Relaxed crystal structures

KCdB3O6 (C2/c), relaxed in r2SCAN:
{"group": "C2/c", "cell": {"a": 7.203, "b": 13.276, "c": 12.466, "beta": 106.78}, "sites": [["K", "8f", 0.0767, 0.2427, 0.1314], ["Cd", "8f", 0.0523, 0.426, 0.6226], ["B", "8f", 0.1233, 0.1928, 0.6262], ["B", "8f", 0.1562, 0.0789, 0.9118], ["B", "8f", 0.1717, 0.0113, 0.6561], ["O", "8f", 0.0294, 0.0018, 0.3799], ["O", "8f", 0.0774, 0.1752, 0.9119], ["O", "8f", 0.1521, 0.4333, 0.0615], ["O", "8f", 0.1999, 0.2833, 0.6277], ["O", "8f", 0.2105, 0.432, 0.8166], ["O", "8f", 0.2431, 0.1094, 0.6631]]}

K3CdB5O10 (P21/c), relaxed in r2SCAN:
{"group": "P2_1/c", "cell": {"a": 7.563, "b": 18.825, "c": 8.364, "beta": 120.75}, "sites": [["K", "4e", 0.1064, 0.0778, 0.132], ["K", "4e", 0.1334, 0.0636, 0.6959], ["K", "4e", 0.3076, 0.7471, 0.0735], ["Cd", "4e", 0.4113, 0.5891, 0.3638], ["B", "4e", 0.0251, 0.1858, 0.3461], ["B", "4e", 0.2748, 0.2178, -0.0123], ["B", "4e", 0.3558, 0.5718, 0.9839], ["B", "4e", 0.3765, 0.565, 0.7007], ["B", "4e", 0.4003, 0.1544, 0.5513], ["O", "4e", 0.07, 0.2415, 0.8836], ["O", "4e", 0.1619, 0.6667, 0.2866], ["O", "4e", 0.1802, 0.1372, 0.4466], ["O", "4e", 0.2748, 0.5462, 0.0815], ["O", "4e", 0.2811, 0.5457, 0.8017], ["O", "4e", 0.3275, 0.5279, 0.5452], ["O", "4e", 0.3057, 0.1477, 0.0033], ["O", "4e", 0.4298, 0.2319, 0.5656], ["O", "4e", 0.5024, 0.6246, 0.0487], ["O", "4e", 0.5067, 0.6226, 0.7608]]}
